Relaxed surfaces of Ba2NiWO6 (Fm-3m)

Miller indices refer to the conventional cell with roughly a = 8.1 Å. A slab's termination, or an adsorbate's site, needn't be the most stable one. Unless it was free, the lattice is the bulk crystal's, which may come from another functional.

A (111) slab (16 Ba, 8 Ni, 48 O and 8 W atoms), relaxed in r2SCAN:
80
Lattice="5.7056 0 0 0 9.8824 0 0 0 34.4326" pbc="T T F"
Ni 0 6.599 8.497
Ba 0 3.18 9.018
O 1.498 5.711 8.992
O 4.208 5.711 8.992
O 0 8.325 9.022
O 2.853 3.404 9.13
Ba 2.853 8.375 9.131
O 1.347 0.773 9.181
O 4.359 0.773 9.181
W 0 0.057 10.193
W 2.853 4.896 10.167
Ba 2.853 1.633 11.345
O 1.468 4.186 11.29
O 4.237 4.186 11.29
O 2.853 6.551 11.258
O 1.368 9.048 11.34
O 4.338 9.048 11.34
O 0 1.593 11.358
Ba 0 6.618 11.523
Ni 2.853 8.227 12.524
Ni 0 3.303 12.56
Ba 2.853 4.947 13.705
Ba 0 9.878 13.694
O 2.853 0.081 13.764
O 1.49 2.451 13.757
O 4.216 2.451 13.757
O 0 5.008 13.781
O 1.365 7.361 13.792
O 4.341 7.361 13.792
W 2.853 1.653 14.868
W 0 6.583 14.921
O 1.488 0.867 15.986
O 4.218 0.867 15.986
O 2.853 3.228 15.994
O 1.365 5.791 16.017
O 4.34 5.791 16.017
O 0 8.161 16.011
Ba 2.853 8.247 16.03
Ba 0 3.283 16.058
Ni 0 0.01 17.211
Ni 2.853 4.932 17.222
O 0 1.713 18.439
Ba 2.853 1.658 18.375
O 1.365 4.074 18.447
O 4.341 4.074 18.447
Ba 0 6.576 18.403
O 2.853 6.663 18.421
O 1.488 9.032 18.415
O 4.218 9.032 18.415
W 2.853 8.241 19.512
W 0 3.288 19.565
O 1.488 7.462 20.64
O 4.217 7.462 20.64
O 1.363 2.49 20.676
O 4.342 2.49 20.676
O 0 4.86 20.669
Ba 2.853 4.945 20.739
O 2.853 9.815 20.652
Ba 0 9.877 20.728
Ni 2.853 1.638 21.872
Ni 0 6.596 21.909
Ba 2.853 8.206 22.91
O 1.384 0.755 23.143
O 4.321 0.755 23.143
Ba 0 3.308 23.087
O 2.853 3.349 23.075
O 1.485 5.776 23.093
O 4.221 5.776 23.093
O 0 8.273 23.175
W 2.853 4.885 24.239
W 0 0.045 24.265
O 0 1.537 25.302
O 1.506 4.169 25.251
O 4.199 4.169 25.251
Ba 0 6.448 25.301
Ba 2.853 1.761 25.415
O 2.853 6.498 25.411
O 1.355 9.112 25.441
O 4.351 9.112 25.441
Ni 2.853 8.225 25.935

A (111) slab (8 Ba, 4 Ni, 24 O and 4 W atoms), relaxed in r2SCAN with the first 20 atoms held:
40
Lattice="5.7056 0 0 -2.8528 4.9412 0 0 0 33.2686" pbc="T T F"
Ni 0 3.294 12.558
Ba 0 0 13.722
O 2.853 0.072 13.773
O 1.489 2.435 13.773
O 4.217 2.435 13.773
W 2.853 1.647 14.887
O 1.489 0.859 16.001
O 4.217 0.859 16.001
O 2.853 3.222 16.001
Ba 0 3.294 16.052
Ni 0 0 17.216
Ba 2.853 1.647 18.38
O 0 1.719 18.431
O -1.364 4.082 18.431
O 1.364 4.082 18.431
W 0 3.294 19.545
Ba 0 0 20.71
O -1.364 2.506 20.66
O 1.364 2.506 20.66
O 0 4.869 20.66
Ni 2.853 1.647 8.522
O 1.329 0.767 9.012
O 4.377 0.767 9.012
O 2.853 3.407 9.012
Ba 0 3.294 9.095
W 0 0 10.162
O 0 1.595 11.27
O -1.471 4.144 11.27
O 1.471 4.144 11.27
Ba 2.853 1.647 11.529
Ni 2.853 1.647 21.924
O 1.401 0.809 22.991
O 4.304 0.809 22.991
O 2.853 3.323 22.991
Ba 0 3.294 23.088
W 0 0 24.316
O 0 1.565 25.22
O -1.497 4.159 25.22
O 1.497 4.159 25.22
Ba 2.853 1.647 25.34

A (110) slab (16 Ba, 8 Ni, 48 O and 8 W atoms), relaxed in r2SCAN:
80
Lattice="9.8815 0 0 -3.2944 9.3171 0 0 0 27.087" pbc="T T F"
O 0.842 1.191 8.002
O 2.452 3.468 8.002
O 4.136 5.849 8.002
O 5.745 8.126 8.002
W 1.647 2.329 9.119
W 4.94 6.988 9.119
Ba 8.36 1.076 9.268
O 3.279 1.175 9.291
O 0.015 3.483 9.291
Ba 4.815 3.582 9.268
Ba 1.772 5.735 9.268
O 6.572 5.834 9.291
O 3.308 8.142 9.291
Ba -1.773 8.241 9.268
Ni 4.941 0 9.576
Ni -1.647 4.659 9.576
O 0.85 1.203 10.681
O 5.835 1.265 10.654
O 7.34 3.393 10.654
O 2.443 3.455 10.681
O -0.753 5.924 10.654
O 4.144 5.862 10.681
O 0.752 8.052 10.654
O 5.737 8.114 10.681
Ni 0 0 12.112
Ba 3.228 1.211 12.078
O 8.157 1.22 12.106
W 6.588 2.329 12.121
Ba 0.066 3.447 12.078
O 5.018 3.439 12.106
Ni 3.294 4.659 12.112
O 1.569 5.879 12.106
Ba 6.522 5.87 12.078
W 0 6.988 12.121
O -1.569 8.097 12.106
Ba 3.359 8.106 12.078
O 5.792 1.204 13.413
O 7.384 3.455 13.414
O -0.796 5.862 13.414
O 0.796 8.113 13.413
O 0.851 1.203 13.673
O 2.443 3.455 13.674
O 4.144 5.862 13.674
O 5.736 8.114 13.673
Ni 4.941 0 14.975
O 3.216 1.22 14.981
Ba 8.169 1.211 15.009
W 1.647 2.329 14.966
O 0.078 3.439 14.981
Ba 5.006 3.448 15.009
Ni -1.647 4.659 14.975
Ba 1.581 5.87 15.009
O 6.509 5.879 14.981
W 4.94 6.988 14.966
Ba -1.582 8.106 15.009
O 3.371 8.097 14.981
O 5.791 1.203 16.406
O 0.894 1.265 16.433
O 2.4 3.394 16.433
O 7.384 3.456 16.406
O -0.797 5.862 16.406
O 4.188 5.924 16.433
O 0.796 8.114 16.406
O 5.693 8.052 16.433
Ni 0 0 17.511
Ni 3.294 4.659 17.511
Ba 3.419 1.076 17.819
O 8.22 1.175 17.796
O 4.956 3.483 17.796
Ba -0.125 3.582 17.819
Ba 6.713 5.735 17.819
O 1.632 5.834 17.796
O -1.633 8.142 17.796
Ba 3.168 8.241 17.819
W 6.588 2.329 17.968
W 0 6.988 17.968
O 5.783 1.191 19.084
O 7.392 3.468 19.084
O -0.805 5.849 19.084
O 0.804 8.126 19.084

A (100) slab (12 Ba, 6 Ni, 36 O and 6 W atoms), relaxed in r2SCAN:
60
Lattice="5.7056 0 0 0 11.4105 0 0 0 27.9036" pbc="T T F"
O 2.853 2.854 7.986
O 2.853 8.559 7.986
Ba 0 2.854 8.122
Ba 0 8.559 8.122
W 2.853 2.853 9.817
W 2.853 8.558 9.817
O 1.428 1.502 9.874
O 4.278 1.502 9.874
O 1.427 4.205 9.874
O 4.278 4.205 9.874
O 1.428 7.207 9.874
O 4.278 7.207 9.874
O 1.427 9.91 9.874
O 4.278 9.91 9.874
Ni 0 0 10.085
Ni 0 5.706 10.085
O 2.853 2.854 11.802
O 2.853 8.559 11.802
Ba 2.853 0 11.856
Ba 2.853 5.706 11.856
O 0 0.001 12.03
Ba 0 2.853 11.956
O 0 5.706 12.03
Ba 0 8.558 11.956
W 0 0 13.952
O 1.363 1.36 13.952
O 4.343 1.36 13.952
Ni 2.853 2.853 13.952
O 1.363 4.346 13.952
O 4.343 4.346 13.952
W 0 5.706 13.952
O 1.363 7.065 13.952
O 4.343 7.065 13.952
Ni 2.853 8.558 13.952
O 1.363 10.051 13.952
O 4.343 10.051 13.952
O 0 0 15.874
Ba 0 2.853 15.948
O 0 5.705 15.874
Ba 0 8.558 15.948
Ba 2.853 0 16.047
Ba 2.853 5.706 16.047
O 2.853 2.852 16.102
O 2.853 8.558 16.102
Ni 0 0 17.818
Ni 0 5.706 17.818
O 1.427 1.501 18.03
O 4.278 1.501 18.03
O 1.428 4.204 18.03
O 4.278 4.204 18.03
O 1.427 7.206 18.03
O 4.278 7.206 18.03
O 1.428 9.909 18.03
O 4.278 9.909 18.03
W 2.853 2.853 18.087
W 2.853 8.558 18.087
Ba 0 2.852 19.781
Ba 0 8.557 19.781
O 2.853 2.852 19.918
O 2.853 8.557 19.918

A (331) slab (12 Ba, 6 Ni, 36 O and 6 W atoms), relaxed in r2SCAN with the first 21 atoms held:
60
Lattice="5.7056 0 0 2.8528 12.4344 0 0 0 27.7115" pbc="T T F"
Ni 0 0 12.005
O 1.364 4.24 12.407
O 4.341 4.24 12.407
O 2.853 10.386 12.488
Ba 5.706 10.471 12.468
W 2.853 8.508 12.93
Ba 5.706 6.544 13.393
O 2.853 6.629 13.373
O 1.489 0.341 13.453
O 4.217 0.341 13.453
Ni 2.853 4.581 13.856
O 2.853 2.532 14.339
Ba 5.706 2.618 14.319
O 4.217 8.821 14.258
O 7.194 8.821 14.258
W 2.853 0.654 14.781
Ba 2.853 11.125 15.244
O 5.706 11.21 15.224
O 1.364 4.922 15.304
O 4.341 4.922 15.304
Ni 5.706 9.162 15.707
O 4.296 11.366 8.03
O 7.115 11.366 8.03
Ba 5.706 1.207 8.714
O 2.853 1.078 8.846
W 5.706 11.708 9.084
Ba 2.853 9.938 9.637
O 5.706 9.665 9.738
O 1.352 3.647 9.779
O 4.354 3.647 9.779
Ni 5.706 7.925 10.449
Ba 2.853 5.676 10.612
O 5.706 5.911 10.667
O 4.321 11.995 10.653
O 7.09 11.995 10.653
W 5.706 3.921 10.961
Ba 2.853 1.917 11.366
O 5.706 2.052 11.507
O 4.188 8.149 11.624
O 7.223 8.149 11.624
Ba 2.853 7.355 16.055
O 1.552 0.993 16.217
O 4.153 0.993 16.217
O 5.706 7.06 16.309
W 5.706 5.195 16.628
Ba 2.853 3.333 16.967
O 5.706 3.27 17.071
O 4.224 9.517 17.145
O 7.187 9.517 17.145
Ni 5.706 1.269 17.272
O 1.373 5.436 18.006
O 4.332 5.436 18.006
Ba 5.706 11.661 18.017
O 2.853 11.825 18.013
W 2.853 9.99 18.606
Ni 2.853 6.19 18.809
O 2.853 7.967 19.025
Ba 5.706 8.056 18.961
O 4.246 10.171 19.719
O 7.165 10.171 19.719
